Relaxed structures from a DFT study of interstitial H near the interface of Al2O3 on GaN(0001)

They can include metastable forms and reference structures, such as a clean host or a free molecule. Learned potentials proposed many of the starting structures, and made any amorphous part.

A periodic cell (Al52Ga75H5N75O79, charge +1), relaxed in r2SCAN:
286
Lattice="11.4785 0 0 -0.4415 11.47 0 -0.3313 -0.3754 23.6772" pbc="T T T"
N 7.878 5.506 0.035
N 8.742 2.455 0.121
N 2.525 4.01 0.072
N 6.973 8.552 0.142
N 3.891 9.361 0.148
N 0.815 10.123 0.13
N 6.541 0.171 0.223
N 0.339 1.696 0.21
N 10.96 4.776 0.173
N 4.755 6.277 0.179
N 1.684 7.068 0.264
N 10.063 7.844 0.282
N 9.177 10.891 0.273
Ga 5.172 1.493 0.686
Ga 2.163 2.204 0.719
Ga 7.36 3.745 0.686
Ga 8.302 0.723 0.85
Ga 10.47 3.001 0.806
Ga 4.315 4.472 0.754
Ga 1.238 5.244 0.826
Ga 9.581 6.015 0.82
Ga 6.564 6.751 0.782
Ga 3.484 7.579 0.827
Ga 5.661 9.824 0.806
Ga 2.581 10.644 0.789
Ga 0.351 8.363 0.865
Ga 8.693 9.089 0.885
Ga 10.963 11.362 0.851
N 5.188 1.447 2.667
N 2.111 2.207 2.683
N 10.498 2.973 2.743
N 7.398 3.735 2.677
N 4.306 4.493 2.712
N 6.533 6.79 2.732
N 5.645 9.855 2.744
N 2.552 10.628 2.733
N 8.287 0.691 2.773
N 1.23 5.267 2.757
N 9.612 6.024 2.76
N 3.437 7.569 2.758
N 0.353 8.335 2.785
N 8.724 9.096 2.803
N 10.95 11.383 2.772
Ga 5.641 3.221 3.339
Ga 6.506 0.183 3.367
Ga 3.437 0.946 3.358
Ga 0.354 1.706 3.384
Ga 8.719 2.483 3.382
Ga 2.551 3.98 3.374
Ga 10.94 4.755 3.398
Ga 7.84 5.502 3.372
Ga 4.762 6.276 3.361
Ga 1.675 7.048 3.408
Ga 10.055 7.81 3.406
Ga 6.954 8.573 3.405
Ga 3.876 9.357 3.387
Ga 0.799 10.117 3.418
Ga 9.172 10.886 3.415
N 6.511 0.18 5.314
N 3.419 0.938 5.311
N 0.341 1.695 5.332
N 8.729 2.468 5.333
N 5.638 3.224 5.295
N 2.535 3.983 5.327
N 10.934 4.75 5.345
N 7.841 5.516 5.318
N 4.753 6.29 5.311
N 1.658 7.043 5.347
N 10.053 7.81 5.348
N 6.958 8.59 5.344
N 3.864 9.355 5.33
N 0.778 10.106 5.353
N 9.173 10.881 5.354
Ga 4.312 4.499 5.93
Ga 11.382 -0.086 5.997
Ga 8.277 0.681 5.972
Ga 5.183 1.447 5.952
Ga 2.099 2.201 5.983
Ga 10.498 2.964 5.985
Ga 7.397 3.737 5.962
Ga 1.217 5.26 5.991
Ga 9.602 6.024 5.972
Ga 6.523 6.797 5.953
Ga 3.426 7.566 5.956
Ga 0.337 8.321 5.994
Ga 8.734 9.092 5.983
Ga 5.63 9.872 5.968
Ga 2.539 10.628 5.979
N -0.091 -0.101 7.947
N 8.276 0.669 7.923
N 5.165 1.448 7.897
N 2.085 2.195 7.94
N 10.502 2.952 7.942
N 7.398 3.736 7.911
N 4.306 4.508 7.872
N 9.593 6.018 7.919
N 6.528 6.816 7.895
N 3.413 7.571 7.9
N 0.333 8.309 7.942
N 8.747 9.09 7.929
N 5.62 9.886 7.912
N 2.519 10.624 7.922
N 1.203 5.258 7.957
Ga 8.724 2.45 8.547
Ga 5.619 3.228 8.512
Ga 2.56 3.979 8.531
Ga 4.755 6.3 8.485
Ga 6.96 8.618 8.521
Ga 3.85 9.361 8.537
Ga 6.496 0.206 8.57
Ga 3.415 0.922 8.576
Ga 0.329 1.663 8.617
Ga 10.891 4.747 8.577
Ga 7.827 5.528 8.557
Ga 1.664 7.053 8.573
Ga 10.05 7.787 8.581
Ga 0.775 10.081 8.61
Ga 9.178 10.879 8.581
N 5.608 3.244 10.446
N 4.759 6.321 10.405
N 6.462 0.263 10.524
N 3.386 0.909 10.531
N 8.726 2.451 10.487
N 2.586 3.973 10.487
N 7.792 5.533 10.519
N 10.045 7.754 10.531
N 6.961 8.671 10.454
N 3.835 9.372 10.473
N 9.195 10.888 10.527
N 0.318 1.626 10.606
N 10.86 4.744 10.554
N 1.679 7.025 10.556
N 0.778 10.014 10.572
Ga 7.376 3.718 11.041
Ga 1.21 5.21 10.993
Ga 2.099 2.2 11.137
Ga 10.465 2.927 11.134
Ga 4.356 4.561 11.055
Ga 6.486 6.869 11.063
Ga 3.469 7.589 11.077
Ga 8.75 9.111 11.081
Ga 5.604 9.932 11.068
Ga 8.263 0.669 11.189
Ga 5.105 1.522 11.187
Ga 0.316 8.231 11.238
Ga 2.515 10.596 11.201
Ga 9.517 6.022 11.26
Ga -0.53 11.264 11.294
H 8.304 0.609 12.724
O 1.119 5.004 12.831
O 6.532 7.377 12.832
O 7.303 3.347 12.865
O 4.784 4.801 12.894
O 3.85 7.526 12.886
O 9.035 8.963 12.911
O 5.272 10.037 12.877
O 4.667 1.991 12.989
O 1.845 2.401 12.967
O 10.421 3.006 13.084
O 9.01 6.138 13.118
O 0.19 7.828 13.136
O -0.278 10.689 13.095
O 2.514 10.797 13.081
Al 8.094 7.674 13.641
Al 5.608 3.344 13.737
Al 0.586 3.525 13.742
Al 5.249 8.428 13.787
Al 8.746 2.929 13.868
Al 4.033 6.077 13.895
Al 0.859 6.376 13.903
Al 4.104 10.944 13.975
Al 10.529 9.188 14.052
Al 1.111 11.05 14.305
Al 2.986 2.333 14.351
O 2.436 6.196 14.748
O 8.685 1.373 14.756
O 6.906 8.661 14.804
O -0.261 5.316 14.861
Al 9.378 5.767 14.876
O 5.585 0.489 14.997
O 4.144 3.613 14.969
O 4.227 9.455 14.985
O 8.951 4.08 15.143
O 5.039 6.872 15.081
O 9.554 7.649 15.08
O 0.479 0.733 15.202
O 3.144 0.687 15.152
O 6.655 3.006 15.214
O 0.653 9.516 15.224
O 9.419 10.283 15.189
Al 10.19 0.53 15.345
O 1.461 3.092 15.265
Al 7.049 1.22 15.579
O 7.526 6.01 15.721
Al 7.899 9.716 15.852
Al 6.447 7.379 16.115
Al 7.445 4.265 16.248
Al 4.534 0.86 16.484
Al 2.521 6.533 16.477
O 7.254 11.153 16.543
Al 0.708 2.038 16.58
Al 4.338 3.96 16.693
Al -0.093 5.222 16.654
Al 4.069 9.214 16.674
O 10.387 1.554 16.777
Al 0.88 8.801 16.837
O 0.8 6.724 16.858
O 2.643 8.237 16.876
O 9.78 5.885 16.98
Al 9.407 7.632 16.962
O 7.837 8.399 17.038
O 6.161 1.488 17.208
O 3.818 2.368 17.257
O 0.174 3.68 17.449
O 5.918 4.514 17.35
O 3.227 5.213 17.406
O 5.293 8.085 17.371
O 10.627 8.829 17.408
O 3.998 10.793 17.493
O 8.511 3.817 17.713
Al 9.518 2.435 17.977
Al 7.13 0.384 18.064
O 1.54 1.437 18.108
O 1.443 9.794 18.453
O 8.514 1.161 18.735
Al 9.027 5.295 18.656
Al 3.277 2.309 18.931
O 9.096 7.134 18.944
Al 10.362 9.432 19.038
Al 5.065 7.7 19.082
Al 1.58 -0.012 19.153
Al 5.9 4.607 19.168
Al 0.339 3.509 19.309
O 10.739 5.059 19.342
H 8.241 7.41 19.322
O 5.927 10.819 19.273
O -0.595 11.109 19.293
O 10.55 2.277 19.435
O 2.159 3.677 19.372
Al 3.024 5.275 19.383
O 4.703 6.014 19.407
O 8.743 10.114 19.394
Al 4.108 10.673 19.388
O 1.791 6.6 19.51
O 3.727 8.833 19.477
O 3.378 0.594 19.589
Al 1.893 8.444 19.607
Al 9.891 0.566 19.693
O 4.785 3.286 19.663
O 7.536 5.099 19.724
O -0.02 8.267 19.841
O 6.552 8.109 19.902
Al 7.147 9.727 19.872
Al 0.032 6.521 19.961
O 1.567 -0.218 21.173
O 6.738 2.094 21.334
O 0.534 3.671 21.275
O 3.085 5.125 21.313
O 3.962 10.635 21.333
O 9.356 0.652 21.413
O 1.924 8.702 21.426
O 3.417 2.288 21.563
Al 5.243 2.952 21.568
O 8.987 3.845 21.595
O 5.814 4.775 21.562
O 10.817 6.263 21.596
O 7.303 9.748 21.636
Al 3.168 0.483 21.71
Al 7.613 5.116 21.658
O 8.068 6.929 21.69
O 4.838 7.653 21.707
O 10.154 9.287 21.737
Al 8.344 2.135 21.921
Al 2.241 3.645 21.856
Al 6.657 8.072 21.902
Al 0.509 9.737 21.935
Al 10.614 4.471 22.001
Al 4.499 5.9 22.005
Al 3.617 8.995 21.96
Al 9.687 7.53 22.138
Al 8.828 10.482 22.132
H 6.241 -0.221 22.879
H -0.022 1.293 22.867
H 1.343 6.712 22.922
N 3.101 0.521 23.671
N 5.269 2.872 23.652

A periodic cell (Al52Ga75H5N75O79, net moment 1 μB), relaxed in r2SCAN:
286
Lattice="11.4785 0 0 -0.4415 11.47 0 -0.3313 -0.3754 23.6772" pbc="T T T"
N 0.79 10.089 0.024
N 8.732 2.465 0.096
N 2.524 4.009 0.072
N 10.938 4.791 0.108
N 4.761 6.267 0.149
N 6.539 0.177 0.219
N 0.331 1.692 0.179
N 7.853 5.495 0.195
N 1.681 7.062 0.24
N 6.965 8.55 0.167
N 3.909 9.366 0.181
N 10.038 7.829 0.294
N 9.149 10.886 0.276
Ga 5.155 1.49 0.666
Ga 2.154 2.195 0.703
Ga 7.339 3.699 0.742
Ga 2.543 10.63 0.743
Ga 10.472 3.008 0.77
Ga 4.309 4.472 0.751
Ga 1.22 5.243 0.798
Ga 6.524 6.775 0.843
Ga 3.477 7.574 0.814
Ga 0.345 8.362 0.835
Ga 5.665 9.84 0.836
Ga 10.965 11.341 0.796
Ga 8.299 0.731 0.852
Ga 9.612 6.014 0.869
Ga 8.689 9.089 0.906
N 5.184 1.449 2.652
N 2.111 2.205 2.666
N 10.499 2.976 2.716
N 7.391 3.722 2.704
N 4.308 4.495 2.707
N 1.224 5.265 2.736
N 3.437 7.564 2.747
N 2.54 10.625 2.701
N 10.952 11.377 2.733
N 8.288 0.695 2.773
N 9.618 6.019 2.789
N 6.523 6.795 2.77
N 0.352 8.334 2.765
N 8.723 9.093 2.818
N 5.649 9.86 2.763
Ga 3.431 0.939 3.342
Ga 6.506 0.193 3.372
Ga 0.353 1.699 3.361
Ga 8.731 2.48 3.389
Ga 5.629 3.214 3.352
Ga 2.547 3.978 3.361
Ga 10.949 4.744 3.407
Ga 7.839 5.499 3.385
Ga 4.751 6.274 3.38
Ga 1.671 7.046 3.396
Ga 10.064 7.813 3.415
Ga 6.955 8.581 3.429
Ga 3.867 9.359 3.375
Ga 0.796 10.117 3.404
Ga 9.181 10.889 3.407
N 6.519 0.183 5.319
N 3.426 0.935 5.3
N 0.348 1.692 5.316
N 8.743 2.468 5.336
N 5.641 3.223 5.304
N 2.541 3.983 5.318
N 7.849 5.515 5.327
N 4.756 6.289 5.324
N 1.665 7.042 5.342
N 3.867 9.355 5.323
N 0.785 10.106 5.345
N 10.946 4.745 5.352
N 10.065 7.809 5.355
N 6.968 8.59 5.362
N 9.186 10.882 5.35
Ga 4.312 4.497 5.937
Ga -0.085 -0.083 5.997
Ga 8.289 0.68 5.971
Ga 5.185 1.446 5.956
Ga 2.105 2.2 5.974
Ga 10.512 2.959 5.99
Ga 7.407 3.734 5.963
Ga 1.229 5.26 5.995
Ga 9.614 6.022 5.977
Ga 6.529 6.795 5.962
Ga 3.431 7.568 5.959
Ga 0.349 8.322 5.995
Ga 8.748 9.095 5.987
Ga 5.632 9.872 5.967
Ga 2.546 10.63 5.976
N 8.295 0.668 7.921
N 5.176 1.449 7.901
N 2.098 2.198 7.935
N 10.52 2.949 7.949
N 7.415 3.737 7.911
N 4.315 4.51 7.879
N 9.61 6.02 7.925
N 6.542 6.813 7.903
N 3.428 7.575 7.907
N 0.35 8.314 7.947
N 8.768 9.092 7.934
N 5.633 9.882 7.913
N 2.535 10.629 7.925
N -0.072 -0.095 7.953
N 1.221 5.259 7.966
Ga 8.738 2.45 8.546
Ga 5.636 3.232 8.509
Ga 2.573 3.974 8.545
Ga 4.769 6.3 8.492
Ga 6.98 8.616 8.517
Ga 3.864 9.365 8.543
Ga 6.514 0.203 8.557
Ga 3.423 0.931 8.585
Ga 0.353 1.669 8.632
Ga 10.908 4.746 8.581
Ga 7.845 5.526 8.561
Ga 1.68 7.056 8.577
Ga 10.069 7.787 8.588
Ga 0.793 10.085 8.615
Ga 9.197 10.882 8.582
N 5.636 3.253 10.438
N 4.784 6.32 10.416
N 6.494 0.248 10.504
N 3.402 0.927 10.543
N 8.741 2.451 10.486
N 2.606 3.97 10.508
N 7.818 5.531 10.525
N 10.074 7.752 10.544
N 6.994 8.663 10.45
N 3.857 9.378 10.486
N 9.221 10.89 10.53
N 0.35 1.637 10.633
N 10.879 4.742 10.559
N 1.702 7.03 10.563
N 0.806 10.023 10.583
Ga 1.23 5.215 10.989
Ga 5.64 9.922 11.05
Ga 10.476 2.927 11.137
Ga 7.396 3.719 11.053
Ga 4.38 4.556 11.065
Ga 6.515 6.867 11.065
Ga 3.493 7.588 11.082
Ga 8.779 9.112 11.083
Ga 8.283 0.668 11.18
Ga 5.152 1.516 11.162
Ga 2.125 2.213 11.207
Ga 0.345 8.24 11.243
Ga 2.541 10.616 11.207
Ga 9.54 6.017 11.268
Ga -0.507 11.276 11.295
H 8.312 0.621 12.715
O 1.127 5.03 12.824
O 6.588 7.381 12.835
O 4.816 1.908 12.947
O 7.321 3.374 12.883
O 4.779 4.772 12.917
O 3.891 7.512 12.888
O 9.081 8.973 12.918
O 5.361 9.997 12.872
O 1.825 2.453 13.058
O 10.391 3.005 13.085
O 9.028 6.128 13.138
O -0.244 10.724 13.1
O 2.569 10.855 13.099
O 0.234 7.869 13.164
Al 8.151 7.676 13.644
Al 5.606 3.298 13.73
Al 0.502 3.603 13.772
Al 5.305 8.383 13.792
Al 8.73 2.898 13.883
Al 4.038 6.067 13.905
Al 0.854 6.388 13.909
Al 4.192 10.899 13.91
Al 10.58 9.214 14.05
Al 1.14 11.162 14.299
Al 2.814 2.413 14.541
O 8.648 1.332 14.763
O -0.286 5.237 14.785
O 2.436 6.204 14.75
Al 9.346 5.728 14.902
O 6.974 8.614 14.852
O 5.52 0.466 15.022
O 4.1 3.59 14.982
O 4.258 9.423 14.956
O 5.085 6.851 15.067
O 9.661 7.628 15.086
O 0.411 0.803 15.173
O 3.014 0.772 15.249
O 6.639 2.971 15.23
O 8.978 4.005 15.201
O 0.735 9.654 15.23
O 9.451 10.244 15.22
Al 10.141 0.501 15.365
O 1.327 3.183 15.379
Al 7.013 1.171 15.592
O 7.538 5.934 15.678
Al 7.965 9.639 15.934
Al 6.509 7.316 16.115
Al 7.452 4.213 16.285
Al 4.484 0.843 16.496
Al 2.438 6.498 16.494
Al 0.609 1.966 16.637
Al -0.104 5.019 16.568
Al 4.077 9.169 16.64
O 7.244 11.084 16.553
Al 4.318 3.954 16.698
O 2.592 8.224 16.848
O 10.317 1.413 16.86
O 9.784 5.826 16.902
O 0.777 6.442 16.911
Al 1.006 9.147 16.881
Al 9.656 7.625 16.966
O 7.997 8.272 17.078
O 6.138 1.432 17.217
O 3.803 2.371 17.284
O 5.894 4.494 17.335
O 5.338 8.072 17.339
O 3.238 5.218 17.41
O 10.803 8.903 17.418
O -0.062 3.535 17.512
O 3.971 10.754 17.456
O 8.49 3.835 17.819
Al 9.56 2.461 18.029
Al 7.141 0.351 18.075
O 1.496 1.416 18.138
O 1.564 9.878 18.478
Al 9.157 5.397 18.57
O 8.482 1.186 18.755
Al 3.27 2.325 18.962
O 9.724 7.222 18.965
Al 5.049 7.701 19.042
Al 5.827 4.67 19.126
Al 10.285 9.312 19.091
Al 1.527 -0.009 19.219
O 5.912 10.75 19.24
O 2.117 3.694 19.332
O 7.467 5.578 19.321
O 8.685 10.106 19.332
O -0.636 11.03 19.3
Al 0.299 3.467 19.387
O 10.709 4.967 19.447
Al 2.912 5.328 19.363
O 4.632 6.036 19.403
O 3.746 8.826 19.424
Al 4.087 10.664 19.354
O 10.54 2.205 19.526
O 1.678 6.655 19.47
O 3.396 0.614 19.591
H 7.325 6.511 19.62
Al 9.849 0.499 19.675
O 4.798 3.306 19.667
Al 1.941 8.462 19.65
Al -0.184 6.677 19.812
Al 7.127 9.643 19.839
O 6.541 8.019 19.89
O 0.114 8.515 20.072
O 1.577 -0.275 21.13
O 6.719 2.08 21.304
O 0.529 3.642 21.305
O 3.081 5.122 21.288
O 3.977 10.632 21.314
O 9.291 0.616 21.402
O 3.398 2.293 21.529
Al 5.234 2.939 21.534
O 5.902 4.822 21.466
O 10.779 6.33 21.546
O 2.042 8.66 21.465
O 8.891 3.917 21.565
O 7.243 9.713 21.609
Al 3.161 0.463 21.68
O 8.002 6.859 21.731
O 4.843 7.657 21.718
O 10.009 9.248 21.731
Al 0.472 9.595 21.767
Al 8.322 2.122 21.889
Al 2.231 3.649 21.871
Al 10.592 4.536 21.904
Al 6.626 8.058 21.939
Al 7.596 5.111 22.024
Al 4.502 5.904 21.968
Al 3.665 9.017 22.011
Al 8.753 10.466 22.141
Al 9.626 7.52 22.152
H -0.019 1.295 22.834
H 6.237 -0.228 22.874
H 1.346 6.717 22.897
N 3.09 0.515 23.639
N 5.264 2.882 23.621

A periodic cell (Al52Ga75H5N75O79, net moment 1 μB), relaxed in r2SCAN:
286
Lattice="11.4785 0 0 -0.4415 11.47 0 -0.3313 -0.3754 23.6772" pbc="T T T"
N 7.862 5.514 0.042
N 0.797 10.085 0.02
N 8.74 2.463 0.088
N 2.528 4.01 0.07
N 10.948 4.789 0.111
N 4.765 6.284 0.135
N 6.541 0.178 0.227
N 0.338 1.69 0.172
N 1.69 7.063 0.24
N 3.926 9.366 0.174
N 10.043 7.837 0.292
N 6.972 8.569 0.303
N 9.144 10.884 0.266
Ga 5.16 1.498 0.672
Ga 2.161 2.195 0.698
Ga 7.357 3.737 0.678
Ga 4.313 4.48 0.74
Ga 2.549 10.629 0.738
Ga 10.477 3.009 0.765
Ga 1.224 5.244 0.799
Ga 9.587 6.007 0.821
Ga 6.547 6.731 0.835
Ga 3.485 7.576 0.816
Ga 0.352 8.357 0.835
Ga 10.968 11.342 0.785
Ga 8.302 0.74 0.851
Ga 8.725 9.1 0.948
Ga 5.649 9.864 0.887
N 5.188 1.452 2.655
N 2.115 2.205 2.662
N 10.503 2.975 2.711
N 7.399 3.735 2.666
N 4.31 4.5 2.697
N 1.228 5.267 2.735
N 3.443 7.567 2.748
N 2.544 10.625 2.697
N 10.954 11.378 2.725
N 8.291 0.696 2.773
N 9.614 6.02 2.758
N 6.53 6.784 2.764
N 0.358 8.333 2.764
N 8.737 9.098 2.847
N 5.645 9.869 2.798
Ga 3.435 0.941 3.341
Ga 5.64 3.224 3.334
Ga 6.511 0.203 3.385
Ga 0.357 1.701 3.356
Ga 8.731 2.49 3.374
Ga 2.551 3.979 3.356
Ga 10.947 4.748 3.392
Ga 7.847 5.495 3.382
Ga 4.756 6.274 3.377
Ga 1.677 7.046 3.396
Ga 10.071 7.802 3.414
Ga 6.959 8.575 3.427
Ga 3.862 9.361 3.389
Ga 0.797 10.118 3.401
Ga 9.187 10.899 3.418
N 6.522 0.188 5.327
N 3.428 0.937 5.299
N 0.35 1.693 5.313
N 8.743 2.472 5.326
N 5.646 3.227 5.292
N 2.544 3.984 5.314
N 10.946 4.747 5.342
N 7.854 5.515 5.324
N 4.759 6.29 5.322
N 1.667 7.042 5.341
N 3.866 9.356 5.332
N 0.786 10.108 5.343
N 10.069 7.805 5.354
N 6.97 8.589 5.361
N 9.189 10.887 5.357
Ga 4.316 4.497 5.933
Ga -0.082 -0.08 6
Ga 8.293 0.686 5.973
Ga 5.186 1.452 5.954
Ga 2.107 2.202 5.973
Ga 10.512 2.961 5.984
Ga 7.408 3.735 5.96
Ga 1.229 5.259 5.989
Ga 9.617 6.02 5.977
Ga 6.533 6.794 5.959
Ga 3.432 7.567 5.962
Ga 0.351 8.323 5.994
Ga 8.751 9.094 5.983
Ga 5.635 9.873 5.966
Ga 2.545 10.633 5.979
N 8.297 0.671 7.922
N 5.176 1.452 7.9
N 2.098 2.199 7.935
N 10.52 2.949 7.946
N 7.415 3.736 7.909
N 4.315 4.508 7.877
N 9.61 6.019 7.925
N 6.543 6.811 7.901
N 3.427 7.574 7.908
N 0.35 8.314 7.946
N 8.77 9.092 7.931
N 5.633 9.882 7.911
N 2.534 10.631 7.927
N -0.07 -0.093 7.955
N 1.219 5.258 7.961
Ga 8.739 2.452 8.549
Ga 5.637 3.232 8.511
Ga 2.571 3.975 8.545
Ga 4.769 6.298 8.488
Ga 6.981 8.616 8.512
Ga 3.864 9.365 8.54
Ga 6.515 0.204 8.553
Ga 3.423 0.934 8.586
Ga 0.354 1.67 8.634
Ga 10.908 4.745 8.58
Ga 7.845 5.524 8.56
Ga 1.677 7.054 8.576
Ga 10.069 7.787 8.586
Ga 0.793 10.085 8.617
Ga 9.198 10.882 8.581
N 5.635 3.252 10.441
N 4.78 6.317 10.412
N 6.994 8.664 10.444
N 6.495 0.249 10.5
N 3.403 0.929 10.545
N 8.739 2.453 10.49
N 2.601 3.971 10.511
N 7.816 5.529 10.524
N 10.072 7.752 10.544
N 3.854 9.377 10.483
N 9.221 10.889 10.531
N 0.351 1.637 10.638
N 10.877 4.74 10.559
N 1.695 7.027 10.563
N 0.804 10.021 10.584
Ga 1.225 5.213 10.998
Ga 5.639 9.923 11.042
Ga 10.476 2.927 11.141
Ga 7.394 3.719 11.062
Ga 4.376 4.555 11.064
Ga 6.512 6.868 11.054
Ga 3.486 7.586 11.073
Ga 8.777 9.111 11.082
Ga 8.283 0.668 11.18
Ga 5.156 1.514 11.164
Ga 2.126 2.213 11.214
Ga 0.342 8.239 11.247
Ga 2.54 10.617 11.206
Ga 9.537 6.016 11.265
Ga -0.508 11.274 11.297
H 8.311 0.623 12.716
O 1.099 5.029 12.835
O 6.576 7.384 12.822
O 7.317 3.376 12.897
O 4.758 4.755 12.917
O 3.871 7.501 12.878
O 9.077 8.969 12.919
O 5.355 10.003 12.863
O 4.839 1.881 12.958
O 1.837 2.462 13.067
O 10.391 3.001 13.091
O 9.022 6.13 13.134
O -0.246 10.716 13.101
O 2.562 10.867 13.096
O 0.224 7.867 13.171
Al 8.137 7.675 13.634
Al 5.601 3.291 13.744
Al 0.5 3.595 13.785
Al 5.282 8.381 13.772
Al 8.731 2.895 13.888
Al 4.015 6.056 13.899
Al 0.831 6.383 13.924
Al 4.191 10.924 13.897
Al 10.575 9.21 14.052
Al 1.136 11.161 14.3
Al 2.809 2.422 14.567
O 8.642 1.331 14.77
O -0.305 5.243 14.816
O 2.417 6.198 14.758
O 6.965 8.614 14.838
Al 9.329 5.73 14.899
O 4.23 9.427 14.924
O 5.522 0.458 15.037
O 4.106 3.597 15.002
O 5.079 6.846 15.034
O 9.65 7.617 15.103
O 0.403 0.804 15.164
O 8.976 4.004 15.204
O 0.728 9.656 15.242
O 9.448 10.236 15.219
O 3.014 0.774 15.255
O 6.627 2.969 15.257
Al 10.135 0.495 15.365
O 1.323 3.175 15.387
Al 7.011 1.168 15.608
O 7.526 5.927 15.658
Al 7.96 9.628 15.925
Al 6.494 7.308 16.079
Al 7.459 4.212 16.3
Al 4.48 0.84 16.505
Al 2.407 6.477 16.503
Al 0.604 1.957 16.639
Al -0.166 5.024 16.61
Al 4.041 9.17 16.6
O 7.249 11.074 16.552
Al 4.352 3.963 16.725
O 2.572 8.209 16.844
O 10.314 1.394 16.865
O 0.753 6.427 16.942
Al 0.989 9.136 16.891
O 9.732 5.82 16.966
Al 9.63 7.61 16.992
O 7.971 8.264 17.074
O 6.135 1.406 17.241
O 3.814 2.376 17.29
O 5.295 8.06 17.274
O 5.922 4.527 17.382
O 3.249 5.225 17.419
O 10.793 8.882 17.437
O 3.96 10.738 17.45
O -0.074 3.52 17.518
O 8.486 3.809 17.813
Al 9.56 2.445 18.032
Al 7.148 0.321 18.081
O 1.494 1.39 18.122
O 1.572 9.856 18.49
Al 9.086 5.359 18.669
O 8.485 1.16 18.761
Al 4.995 7.644 18.941
Al 3.301 2.326 18.977
O 9.695 7.239 19.016
Al 10.29 9.284 19.118
Al 1.532 -0.019 19.214
Al 5.892 4.641 19.205
O 5.919 10.674 19.221
O 2.12 3.677 19.331
O 8.694 10.087 19.342
Al 4.086 10.646 19.341
O -0.629 11.008 19.313
Al 0.297 3.458 19.39
O 10.707 4.961 19.449
Al 2.916 5.309 19.367
O 4.64 6.014 19.425
O 3.769 8.798 19.426
O 10.546 2.187 19.527
O 1.681 6.642 19.472
O 3.405 0.605 19.583
O 7.518 5.39 19.644
H 7.197 7.109 19.642
O 6.621 7.927 19.626
Al 9.859 0.487 19.677
O 4.802 3.284 19.67
Al 1.948 8.441 19.658
Al -0.191 6.663 19.817
Al 7.149 9.597 19.82
O 0.13 8.498 20.094
O 1.592 -0.285 21.128
O 6.721 2.08 21.308
O 0.534 3.635 21.304
O 3.066 5.136 21.291
O 3.995 10.631 21.3
O 9.276 0.597 21.396
O 3.394 2.289 21.527
O 8.933 3.879 21.549
O 5.835 4.781 21.482
O 2.075 8.652 21.467
Al 5.234 2.934 21.552
O 10.758 6.318 21.551
O 7.221 9.654 21.582
Al 3.171 0.461 21.675
Al 7.603 5.148 21.724
O 7.98 6.967 21.728
O 4.944 7.684 21.696
O 10.013 9.258 21.721
Al 0.491 9.589 21.766
Al 8.331 2.127 21.882
Al 2.233 3.651 21.87
Al 10.597 4.519 21.913
Al 4.506 5.913 21.95
Al 3.7 9.021 22.003
Al 8.741 10.454 22.13
Al 9.632 7.536 22.151
Al 6.648 8.082 22.169
H -0.012 1.297 22.827
H 6.225 -0.231 22.883
H 1.359 6.715 22.896
N 3.1 0.512 23.636
N 5.263 2.879 23.621
